Relaxed crystal structures

LaYGa2O6 (P4/mmm), relaxed in r2SCAN:
{"group": "P4/mmm", "cell": {"a": 3.837, "c": 7.668}, "sites": [["La", "1a", 0, 0, 0], ["Y", "1b", 0, 0, 0.5], ["Ga", "2h", 0.5, 0.5, 0.2538], ["O", "1c", 0.5, 0.5, 0], ["O", "1d", 0.5, 0.5, 0.5], ["O", "4i", 0, 0.5, 0.2573]]}

LaYGa2O6 (Ibca), relaxed in r2SCAN:
{"group": "Ibca", "cell": {"a": 12.785, "b": 12.825, "c": 12.714}, "sites": [["Ga", "8a", 0, 0, 0], ["Y", "8b", 0.25, 0.25, 0.25], ["La", "8c", 0.122, 0, 0.25], ["La", "8d", 0.25, 0.1226, 0], ["Y", "8e", 0, 0.25, 0.1216], ["Ga", "8c", 0.3789, 0, 0.25], ["Ga", "8d", 0.25, 0.3771, 0], ["Ga", "8e", 0, 0.25, 0.3778], ["O", "16f", -0.0309, 0.0529, 0.147], ["O", "16f", 0.148, -0.0314, 0.0513], ["O", "16f", 0.0469, 0.1499, -0.0255], ["O", "16f", 0.3141, 0.2173, 0.4096], ["O", "16f", 0.4115, 0.3067, 0.2231], ["O", "16f", 0.2159, 0.4084, 0.3093]]}

LaYGa2O6 (Pmc21), relaxed in r2SCAN:
{"group": "Pmc2_1", "cell": {"a": 7.711, "b": 5.383, "c": 5.522}, "sites": [["La", "2a", 0, 0.7398, 0.043], ["Y", "2b", 0.5, 0.7626, 0.9428], ["Ga", "4c", 0.7423, 0.2529, 0.0009], ["O", "2a", 0, 0.82, 0.4918], ["O", "2b", 0.5, 0.6486, 0.5373], ["O", "4c", 0.7847, 0.4532, 0.3001], ["O", "4c", 0.6937, 0.0435, 0.7096]]}

LaYGa2O6 (I41/a), relaxed in r2SCAN:
{"group": "I4_1/a", "origin": 2, "cell": {"a": 12.794, "c": 12.723}, "sites": [["La", "16f", 0.1243, -0.0057, 0.7578], ["Y", "8e", 0, 0.25, 0.3713], ["Y", "8d", 0, 0, 0.5], ["Ga", "8c", 0, 0, 0], ["Ga", "4a", 0, 0.25, 0.125], ["Ga", "4b", 0, 0.25, 0.625], ["Ga", "16f", 0.1244, 0.0083, 0.245], ["O", "16f", 0.0293, 0.0662, 0.3392], ["O", "16f", 0.0353, -0.0502, 0.145], ["O", "16f", 0.2212, 0.106, 0.1977], ["O", "16f", 0.2138, -0.0879, 0.3074], ["O", "16f", -0.0598, 0.1626, 0.5247], ["O", "16f", -0.1004, 0.2057, 0.2223]]}

LaYGa2O6 (Fddd), relaxed in r2SCAN:
{"group": "Fddd", "origin": 2, "cell": {"a": 18.032, "b": 18.176, "c": 12.736}, "sites": [["La", "32h", 0.0632, -0.061, 0.2469], ["Y", "8a", 0.125, 0.125, 0.125], ["Y", "8b", 0.125, 0.125, 0.625], ["Y", "16d", 0.5, 0.5, 0.5], ["Ga", "16c", 0, 0, 0], ["Ga", "16g", 0.125, 0.125, 0.3737], ["Ga", "32h", -0.0587, 0.0659, 0.2413], ["O", "32h", 0.0149, 0.0444, 0.1434], ["O", "32h", 0.0561, -0.0893, 0.05], ["O", "32h", 0.1008, 0.0514, -0.0267], ["O", "32h", -0.0455, -0.0101, 0.3377], ["O", "32h", 0.0959, -0.0638, 0.4404], ["O", "32h", -0.0524, -0.1081, 0.5256]]}

LaYGa2O6 (C2/c), relaxed in r2SCAN:
{"group": "I2/a", "cell": {"a": 12.782, "b": 12.824, "c": 12.719, "beta": 89.94}, "sites": [["Y", "8f", -0.006, 0.7614, 0.1242], ["La", "8f", 0.1242, 0.4911, -0.2553], ["La", "4e", 0.25, 0.3708, 0], ["La", "4e", 0.25, 0.878, 0], ["Y", "4b", 0, 0.5, 0], ["Y", "4c", 0.75, 0.25, 0.25], ["Ga", "4a", 0, 0, 0], ["Ga", "4d", 0.25, 0.25, 0.75], ["Ga", "4e", 0.25, 0.1249, 0], ["Ga", "4e", 0.25, 0.6264, 0], ["Ga", "8f", 0.0071, 0.244, 0.1255], ["Ga", "8f", 0.1248, 0.008, -0.2426], ["O", "8f", 0.0562, 0.335, 0.0223], ["O", "8f", 0.2199, -0.0883, -0.1904], ["O", "8f", -0.0464, 0.1452, 0.0318], ["O", "8f", 0.2149, 0.1066, -0.3009], ["O", "8f", 0.1036, 0.2011, 0.2272], ["O", "8f", 0.0294, 0.0582, -0.1434], ["O", "8f", -0.0851, 0.3033, 0.2214], ["O", "8f", 0.0351, -0.0554, -0.3371], ["O", "8f", 0.1603, 0.5315, -0.0631], ["O", "8f", 0.317, -0.2794, -0.0892], ["O", "8f", 0.1986, 0.2152, -0.1028], ["O", "8f", 0.3528, 0.0335, -0.0489]]}

LaYGa2O6 (C2/c), relaxed in r2SCAN:
{"group": "C2/c", "cell": {"a": 10.486, "b": 9.468, "c": 5.808, "beta": 104.37}, "sites": [["La", "4e", 0, 0.3246, 0.25], ["Y", "4e", 0, 0.9062, 0.25], ["Ga", "8f", 0.2885, 0.0958, 0.2303], ["O", "8f", 0.1088, 0.1009, 0.1376], ["O", "8f", 0.3728, 0.254, 0.365], ["O", "8f", 0.3574, 0.034, 0.9795]]}

LaYGa2O6 (C2/c), relaxed in r2SCAN:
{"group": "C2/c", "cell": {"a": 9.971, "b": 10.093, "c": 5.771, "beta": 100.2}, "sites": [["Y", "4e", 0, 0.3013, 0.25], ["La", "4e", 0, 0.8969, 0.25], ["Ga", "8f", 0.3027, 0.0873, 0.209], ["O", "8f", 0.1162, 0.1097, 0.1512], ["O", "8f", 0.387, 0.2217, 0.3857], ["O", "8f", 0.3482, 0.0633, 0.9045]]}

LaYGa2O6 (I-4), relaxed in r2SCAN:
{"group": "I-4", "cell": {"a": 12.744, "c": 12.833}, "sites": [["Y", "8g", 0.1242, -0.2569, 0.6374], ["La", "8g", -0.1259, -0.2454, 0.1169], ["La", "4e", 0, 0, 0.2468], ["La", "4f", 0, 0.5, 0.504], ["Y", "8g", -0.0007, -0.2461, 0.3788], ["Ga", "8g", 0.0004, -0.2528, -0.1263], ["Ga", "2a", 0, 0, 0], ["Ga", "2b", 0, 0, 0.5], ["Ga", "2c", 0, 0.5, 0.25], ["Ga", "2d", 0, 0.5, 0.75], ["Ga", "8g", 0.129, -0.2427, 0.119], ["Ga", "8g", -0.1214, -0.2573, -0.367], ["O", "8g", 0.0318, -0.1911, 0.214], ["O", "8g", -0.0203, -0.3067, -0.4594], ["O", "8g", 0.0391, -0.3003, 0.0188], ["O", "8g", -0.0278, -0.203, -0.2695], ["O", "8g", 0.2296, -0.1454, 0.0755], ["O", "8g", -0.2179, -0.3557, -0.3175], ["O", "8g", 0.2242, -0.3356, 0.1781], ["O", "8g", -0.2124, -0.1637, -0.4303], ["O", "8g", -0.0691, -0.0865, 0.4053], ["O", "8g", 0.0607, -0.4077, -0.6557], ["O", "8g", -0.104, -0.0479, 0.0906], ["O", "8g", 0.1015, -0.4474, -0.3409]]}

LaYGa2O6 (I41), relaxed in r2SCAN:
{"group": "I4_1", "cell": {"a": 12.746, "c": 12.833}, "sites": [["Y", "8b", 0.1247, 0.2438, 0.6348], ["La", "8b", -0.1251, 0.2548, 0.1144], ["La", "4a", 0, 0, -0.0054], ["La", "4a", 0, 0, 0.5019], ["Y", "8b", 0.005, 0.2493, 0.3733], ["Ga", "8b", 0.0025, 0.2515, -0.1277], ["Ga", "4a", 0, 0, 0.2487], ["Ga", "4a", 0, 0, 0.7484], ["Ga", "8b", 0.1286, 0.2587, 0.1146], ["Ga", "8b", -0.1216, 0.244, -0.3714], ["O", "8b", 0.031, 0.3087, 0.2103], ["O", "8b", -0.0209, 0.1933, -0.4631], ["O", "8b", 0.0369, 0.2017, 0.0161], ["O", "8b", -0.0297, 0.2988, -0.2724], ["O", "8b", 0.2286, 0.3541, 0.0667], ["O", "8b", -0.2184, 0.1434, -0.3266], ["O", "8b", 0.223, 0.168, 0.1771], ["O", "8b", -0.2132, 0.34, -0.4307], ["O", "8b", -0.0613, 0.4093, 0.4029], ["O", "8b", 0.0688, 0.0881, -0.658], ["O", "8b", -0.1036, 0.4528, 0.09], ["O", "8b", 0.1017, 0.0542, -0.3415]]}

LaYGa2O6 (P31m), relaxed in r2SCAN:
{"group": "P31m", "cell": {"a": 6.249, "c": 11.673}, "sites": [["La", "1a", 0, 0, 0.272], ["La", "2b", "1/3", "2/3", 0.2209], ["Y", "1a", 0, 0, 0.7567], ["Y", "2b", "1/3", "2/3", 0.7288], ["Ga", "3c", 0.3305, 0, 0.9818], ["Ga", "3c", 0.6609, 0, 0.4993], ["O", "3c", 0.3021, 0, 0.1419], ["O", "3c", 0.6373, 0, 0.3396], ["O", "3c", 0.6846, 0, 0.6581], ["O", "3c", 0.3523, 0, 0.8236], ["O", "1a", 0, 0, 0.4845], ["O", "1a", 0, 0, 0.9601], ["O", "2b", "1/3", "2/3", -0.0051], ["O", "2b", "1/3", "2/3", 0.5157]]}

LaYGa2O6 (I-4), relaxed in r2SCAN+rVV10:
{"group": "I-4", "cell": {"a": 12.707, "c": 12.788}, "sites": [["Y", "8g", 0.1243, -0.2565, 0.6366], ["La", "8g", -0.1258, -0.2453, 0.117], ["La", "4e", 0, 0, 0.2468], ["La", "4f", 0, 0.5, 0.504], ["Y", "8g", -0.0006, -0.2461, 0.3789], ["Ga", "8g", 0.0004, -0.2529, -0.1264], ["Ga", "2a", 0, 0, 0], ["Ga", "2b", 0, 0, 0.5], ["Ga", "2c", 0, 0.5, 0.25], ["Ga", "2d", 0, 0.5, 0.75], ["Ga", "8g", 0.129, -0.2429, 0.119], ["Ga", "8g", -0.1216, -0.2571, -0.3671], ["O", "8g", 0.032, -0.1908, 0.2141], ["O", "8g", -0.0206, -0.3071, -0.4596], ["O", "8g", 0.0393, -0.3008, 0.0187], ["O", "8g", -0.0279, -0.2024, -0.2697], ["O", "8g", 0.2295, -0.1455, 0.0755], ["O", "8g", -0.218, -0.3557, -0.3172], ["O", "8g", 0.2239, -0.3359, 0.179], ["O", "8g", -0.2123, -0.1636, -0.4319], ["O", "8g", -0.0697, -0.0866, 0.4054], ["O", "8g", 0.0613, -0.4076, -0.6558], ["O", "8g", -0.1043, -0.0481, 0.0904], ["O", "8g", 0.1017, -0.447, -0.3408]]}

LaYGa2O6 (Pmn21), relaxed in r2SCAN+rVV10:
{"group": "Pmn2_1", "cell": {"a": 7.653, "b": 5.51, "c": 5.386}, "sites": [["La", "2a", 0, 0.7827, 0.99], ["Y", "2a", 0, 0.3098, 0.5126], ["Ga", "4b", 0.7489, 0.7554, 0.4971], ["O", "2a", 0, 0.232, 0.099], ["O", "2a", 0, 0.7215, 0.426], ["O", "4b", 0.8009, 0.0504, 0.6947], ["O", "4b", 0.7915, 0.5309, 0.778]]}

LaYGa2O6 (C2/c), relaxed in r2SCAN+rVV10:
{"group": "C2/c", "cell": {"a": 10.449, "b": 9.42, "c": 5.794, "beta": 104.28}, "sites": [["La", "4e", 0, 0.325, 0.25], ["Y", "4e", 0, 0.9066, 0.25], ["Ga", "8f", 0.2882, 0.0962, 0.231], ["O", "8f", 0.1084, 0.1014, 0.1374], ["O", "8f", 0.3714, 0.2554, 0.3658], ["O", "8f", 0.3579, 0.0343, 0.9802]]}

YGaO3 (C2/c), relaxed in r2SCAN:
{"group": "C2/c", "cell": {"a": 10.177, "b": 9.453, "c": 5.655, "beta": 101.62}, "sites": [["Y", "4e", 0, 0.3074, 0.25], ["Y", "4e", 0, 0.9027, 0.25], ["Ga", "8f", 0.2959, 0.0932, 0.2158], ["O", "8f", 0.1115, 0.1014, 0.1378], ["O", "8f", 0.3804, 0.242, 0.3831], ["O", "8f", 0.3558, 0.0584, 0.9275]]}

LaYGa2O6 (C2), relaxed in r2SCAN:
{"group": "I2", "cell": {"a": 12.795, "b": 12.766, "c": 12.75, "beta": 89.97}, "sites": [["Y", "4c", -0.2567, 0.6348, 0.1242], ["La", "4c", -0.1245, -0.6347, -0.2556], ["La", "4c", -0.2451, 0.1159, -0.1242], ["La", "4c", 0.1256, -0.1181, -0.2446], ["Y", "2a", 0, 0.2445, 0], ["La", "2a", 0, 0.7512, 0], ["La", "2b", 0.5, 0.5025, 0], ["Y", "2b", 0.5, -0.0054, 0], ["Y", "4c", -0.2464, 0.3736, 0.004], ["Y", "4c", 0.0045, -0.3803, -0.25], ["Ga", "4c", -0.2516, -0.1256, 0.0019], ["Ga", "4c", 0.0013, 0.1261, -0.251], ["Ga", "2a", 0, 0.0023, 0], ["Ga", "2a", 0, 0.4958, 0], ["Ga", "2b", 0.5, 0.2444, 0], ["Ga", "2b", 0.5, 0.7526, 0], ["Ga", "4c", -0.2402, 0.1178, 0.1285], ["Ga", "4c", -0.1249, -0.1212, -0.244], ["Ga", "4c", -0.2558, -0.3712, -0.1214], ["Ga", "4c", 0.1246, 0.366, -0.2596], ["O", "4c", -0.1834, 0.211, 0.0316], ["O", "4c", -0.0296, -0.2174, -0.1917], ["O", "4c", -0.3061, -0.4632, -0.0199], ["O", "4c", 0.0298, 0.4601, -0.3174], ["O", "4c", -0.3, 0.0192, 0.0383], ["O", "4c", -0.036, -0.0197, -0.2998], ["O", "4c", -0.2037, -0.2712, -0.0287], ["O", "4c", 0.0344, 0.269, -0.1984], ["O", "4c", -0.1454, 0.0743, 0.2306], ["O", "4c", -0.2201, -0.0744, -0.1436], ["O", "4c", -0.3552, -0.3247, -0.2178], ["O", "4c", 0.2214, 0.3152, -0.3561], ["O", "4c", -0.3334, 0.1777, 0.2231], ["O", "4c", -0.2148, -0.1821, -0.3405], ["O", "4c", -0.1603, -0.4328, -0.212], ["O", "4c", 0.2142, 0.4313, -0.1657], ["O", "4c", -0.0866, 0.3958, -0.0606], ["O", "4c", 0.0675, -0.409, -0.0878], ["O", "4c", -0.4091, -0.6605, 0.0619], ["O", "4c", -0.0592, 0.6449, -0.4113], ["O", "4c", -0.0442, 0.0978, -0.1017], ["O", "4c", 0.1024, -0.0902, -0.0485], ["O", "4c", -0.4484, -0.3395, 0.1014], ["O", "4c", -0.1009, 0.3488, -0.4553]]}
